Relaxed structures: F-43m GaN(110) on P42/mnm MgTa2O6(100)

3 cells of GaN(110) on 1 of MgTa2O6(100), with [001] along [010]; the film is strained by +4.7% and −3.8% in the plane and −1.2% along its normal. The learned potential PET-MAD placed the film on the substrate, for up to three pairs of terminations. DFT then relaxed up to 6 Å on each side of the interface, with the rest of the substrate held and the rest of the film rigid, and the same atoms of each slab alone.

The interface (36 Ga, 8 Mg, 36 N, 48 O and 16 Ta atoms), relaxed in r2SCAN+rVV10:
144
Lattice="4.7057 0 0 0 9.1756 0 0 0 50.4" pbc="T T F"
O 2.829 2.908 6.836
O 2.824 6.266 6.832
O 3.132 0 6.969
Mg 2.354 4.588 7.811
Ta 2.459 1.528 7.941
Ta 2.459 7.645 7.939
O 1.206 9.173 8.556
O 1.237 2.949 8.795
O 1.24 6.227 8.8
O 3.692 7.586 9.348
O 3.691 1.589 9.35
O 3.742 4.588 9.382
Mg 0.037 -0.001 10.226
Ta 0.013 3.071 10.258
Ta 0.014 6.106 10.259
O 0.9 4.588 11.147
O 0.942 1.605 11.191
O 0.941 7.571 11.193
O 3.244 0 11.714
O 3.284 2.977 11.666
O 3.283 6.199 11.666
Ta 2.353 1.539 12.611
Mg 2.353 4.588 12.611
Ta 2.353 7.637 12.611
O 1.456 0 13.508
O 1.403 2.984 13.561
O 1.403 6.192 13.561
O 3.756 1.604 14.014
O 3.756 7.571 14.014
O 3.809 4.588 14.067
Mg 0 0 14.964
Ta 0 3.049 14.964
Ta 0 6.127 14.964
O 0.95 1.604 15.914
O 0.897 4.588 15.861
O 0.95 7.571 15.914
O 3.25 0 16.42
O 3.303 2.984 16.367
O 3.303 6.192 16.367
Ta 2.353 1.539 17.317
Mg 2.353 4.588 17.317
Ta 2.353 7.637 17.317
O 1.456 0 18.214
O 1.403 2.984 18.267
O 1.403 6.192 18.267
O 3.756 1.604 18.72
O 3.756 7.571 18.72
O 3.809 4.588 18.773
Mg 0 0 19.67
Ta 0 3.049 19.67
Ta 0 6.127 19.67
O 0.92 4.588 20.531
O 0.985 1.593 20.582
O 0.985 7.583 20.582
O 3.35 2.965 21.115
O 3.35 6.211 21.116
O 3.289 0 21.193
Ta 2.315 1.544 22.028
Mg 2.363 4.588 22.05
Ta 2.316 7.633 22.027
O 1.39 0 22.87
O 1.329 3.001 22.87
O 1.33 6.176 22.871
O 3.647 1.629 23.565
O 3.739 4.588 23.637
O 3.647 7.548 23.565
Ta 0.018 3.006 24.399
Ta 0.02 6.171 24.398
Mg 0.016 0.001 24.462
O 1.116 1.637 25.142
O 1.117 4.588 25.091
O 1.117 7.54 25.142
N 3.636 3.067 26.242
N 3.636 6.11 26.242
N 3.604 0.001 26.305
Ga 2.486 1.508 26.415
Ga 2.484 4.589 26.395
Ga 2.486 7.669 26.415
Ga 0.076 0.001 27.85
N 1.274 1.533 27.932
Ga 0.098 3.054 27.865
N 1.282 4.589 27.907
Ga 0.098 6.124 27.864
N 1.274 7.644 27.933
N 3.634 3.061 29.438
N 3.634 6.116 29.437
N 3.636 0.001 29.459
Ga 2.44 1.525 29.48
Ga 2.441 4.589 29.474
Ga 2.441 7.653 29.48
Ga 0.088 0.001 31.022
N 1.278 1.532 31.038
Ga 0.086 3.059 31.018
N 1.278 4.589 31.03
Ga 0.086 6.119 31.018
N 1.278 7.646 31.038
N 3.635 0.002 32.592
Ga 2.443 1.53 32.592
N 3.635 3.06 32.592
Ga 2.443 4.589 32.592
N 3.635 6.119 32.592
Ga 2.443 7.647 32.592
Ga 0.09 0.001 34.163
N 1.282 1.531 34.163
Ga 0.09 3.06 34.163
N 1.282 4.589 34.163
Ga 0.09 6.118 34.163
N 1.282 7.648 34.163
N 3.635 0.002 35.734
Ga 2.443 1.53 35.734
N 3.635 3.06 35.734
Ga 2.443 4.589 35.734
N 3.635 6.119 35.734
Ga 2.443 7.647 35.734
Ga 0.09 0.001 37.305
N 1.282 1.531 37.305
Ga 0.09 3.06 37.305
N 1.282 4.589 37.305
Ga 0.09 6.118 37.305
N 1.282 7.648 37.305
N 3.635 0.002 38.876
Ga 2.443 1.53 38.876
N 3.635 3.06 38.876
Ga 2.443 4.589 38.876
N 3.635 6.119 38.876
Ga 2.443 7.647 38.876
Ga 0.1 0.001 40.416
N 1.292 1.53 40.448
Ga 0.1 3.059 40.416
N 1.292 4.588 40.448
Ga 0.1 6.118 40.416
N 1.292 7.647 40.448
N 3.628 0 42.016
N 3.628 3.058 42.016
N 3.628 6.117 42.016
Ga 2.458 1.529 42.066
Ga 2.458 4.587 42.066
Ga 2.458 7.646 42.066
Ga 0.31 3.056 43.338
Ga 0.31 6.115 43.338
Ga 0.31 9.173 43.338
N 1.274 1.526 43.588
N 1.274 4.585 43.588
N 1.274 7.643 43.588

The strained slab of F-43m GaN(110) alone (36 Ga and 36 N atoms), relaxed in r2SCAN+rVV10:
72
Lattice="4.7057 0 0 0 9.1756 0 0 0 30.72" pbc="T T F"
N 3.623 0.001 6.721
N 3.623 3.059 6.721
N 3.623 6.118 6.721
Ga 2.656 1.53 6.965
Ga 2.657 4.589 6.965
Ga 2.656 7.647 6.964
Ga 0.097 0.001 8.246
Ga 0.096 3.06 8.246
Ga 0.097 6.118 8.246
N 1.267 1.53 8.292
N 1.266 4.589 8.292
N 1.267 7.648 8.292
N 3.638 0.002 9.866
Ga 2.446 1.531 9.889
N 3.638 3.061 9.866
Ga 2.446 4.59 9.888
N 3.638 6.119 9.866
Ga 2.446 7.648 9.889
Ga 0.084 0.003 11.429
N 1.277 1.532 11.438
Ga 0.084 3.061 11.429
N 1.277 4.59 11.438
Ga 0.084 6.12 11.429
N 1.277 7.649 11.438
N 3.634 0.004 13.001
Ga 2.441 1.532 13.001
N 3.634 3.062 13.001
Ga 2.441 4.591 13.001
N 3.634 6.121 13.001
Ga 2.441 7.649 13.001
Ga 0.088 0.003 14.572
N 1.281 1.533 14.572
Ga 0.088 3.062 14.572
N 1.281 4.591 14.572
Ga 0.088 6.12 14.572
N 1.281 7.65 14.572
N 3.634 0.004 16.143
Ga 2.441 1.532 16.143
N 3.634 3.062 16.143
Ga 2.441 4.591 16.143
N 3.634 6.121 16.143
Ga 2.441 7.649 16.143
Ga 0.088 0.003 17.715
N 1.281 1.533 17.714
Ga 0.088 3.062 17.715
N 1.281 4.591 17.714
Ga 0.088 6.12 17.715
N 1.281 7.65 17.714
N 3.634 0.004 19.285
Ga 2.441 1.532 19.286
N 3.634 3.062 19.285
Ga 2.441 4.591 19.286
N 3.634 6.121 19.285
Ga 2.441 7.649 19.286
Ga 0.099 0.003 20.826
Ga 0.099 3.062 20.826
Ga 0.099 6.12 20.826
N 1.291 1.532 20.857
N 1.291 4.59 20.857
N 1.291 7.649 20.857
N 3.626 0.002 22.426
N 3.626 3.06 22.426
N 3.626 6.119 22.426
Ga 2.456 1.531 22.476
Ga 2.456 4.589 22.476
Ga 2.456 7.648 22.476
Ga 0.309 0 23.748
Ga 0.309 3.058 23.748
Ga 0.309 6.117 23.748
N 1.273 1.528 23.997
N 1.273 4.587 23.997
N 1.273 7.645 23.997
